Relaxed point defects in Nb3ReOs (R-3m)

Each is one defect in a periodic cell, named by the atoms that it adds and removes. Nearby atoms may have rearranged, and its site needn't be the most stable one. Unless it was free, the lattice is the bulk crystal's, which may come from another functional.

One interstitial O atom (Nb48OOs16Re16), relaxed in r2SCAN with the lattice free:
81
Lattice="4.5514 7.8454 -0.0282 4.5186 -7.8264 0 -18.1042 -10.4525 -18.4725" pbc="T T T"
Nb -13.555 -10.442 -18.484
Nb -11.563 -14.509 -18.258
Nb -13.631 -13.058 -17.501
Nb -15.859 -9.199 -17.501
Nb -11.329 -9.156 -17.545
Nb -13.591 -5.245 -17.546
Os -11.343 -11.772 -16.575
Os -13.601 -7.861 -16.575
Os -9.132 -7.888 -16.551
Os -11.328 -3.939 -16.61
Nb -13.595 -10.465 -15.656
Nb -9.073 -10.464 -15.682
Nb -11.334 -6.549 -15.682
Nb -11.359 -14.391 -15.623
Re -9.071 -13.071 -14.757
Re -6.799 -9.158 -14.751
Re -9.065 -5.232 -14.751
Re -11.351 -9.169 -14.738
Nb -6.804 -11.762 -13.851
Nb -4.525 -7.837 -13.857
Nb -6.784 -3.924 -13.857
Nb -9.069 -7.852 -13.846
Re -9.051 -2.623 -12.95
Re -9.065 -10.46 -12.943
Re -11.326 -6.544 -12.943
Re -6.789 -6.535 -12.944
Nb -6.792 -9.147 -12.019
Nb -9.052 -5.232 -12.019
Nb -4.515 -5.222 -12.033
Nb -6.774 -1.309 -12.035
Os -6.795 -11.756 -11.108
Os -9.055 -7.844 -11.106
Os -4.519 -7.832 -11.122
Os -6.777 -3.921 -11.122
Nb -4.518 -10.442 -10.17
Nb -6.782 -6.531 -10.171
Nb -2.246 -6.521 -10.185
Nb -4.505 -2.608 -10.185
Nb -6.782 -9.14 -9.232
Nb -9.041 -5.227 -9.232
Nb -4.504 -5.216 -9.248
Nb -6.766 -1.304 -9.248
Nb -4.507 -7.825 -8.307
Nb -6.765 -3.915 -8.307
Nb -2.234 -3.905 -8.321
Nb -4.493 0.008 -8.322
Os -2.233 -6.512 -7.369
Os -4.491 -2.602 -7.369
Os 0.041 -2.592 -7.399
Os -2.216 1.323 -7.387
Nb -2.231 -9.121 -6.459
Nb -4.495 -5.211 -6.455
Nb 0.036 -5.208 -6.476
Nb -2.227 -1.289 -6.476
Re 2.316 -3.894 -5.555
Re 0.051 0.029 -5.555
Re 0.044 -7.808 -5.536
Re -2.224 -3.9 -5.527
Nb 0.05 -2.587 -4.684
Nb -2.224 -6.506 -4.622
Nb -4.481 -2.596 -4.622
Nb -2.223 1.318 -4.643
Re 2.359 -1.253 -3.78
Re 0.038 -5.201 -3.727
Re -2.22 -1.291 -3.727
Re 0.07 2.642 -3.746
Nb 2.323 -3.906 -2.835
Nb 0.044 0.041 -2.835
Nb 4.577 0.027 -2.813
Nb 2.312 3.937 -2.797
Os 0.266 -2.462 -2.085
Os 2.263 -6.527 -1.881
Os 4.543 -2.606 -1.883
Os 2.28 1.314 -1.883
O 3.427 4.58 -0.969
Nb 4.488 -5.242 -0.938
Nb 2.314 -1.28 -0.945
Nb 6.814 -1.307 -0.943
Nb 4.541 2.631 -0.943
Nb 6.792 3.927 -0.03
Nb 4.544 7.821 -0.03
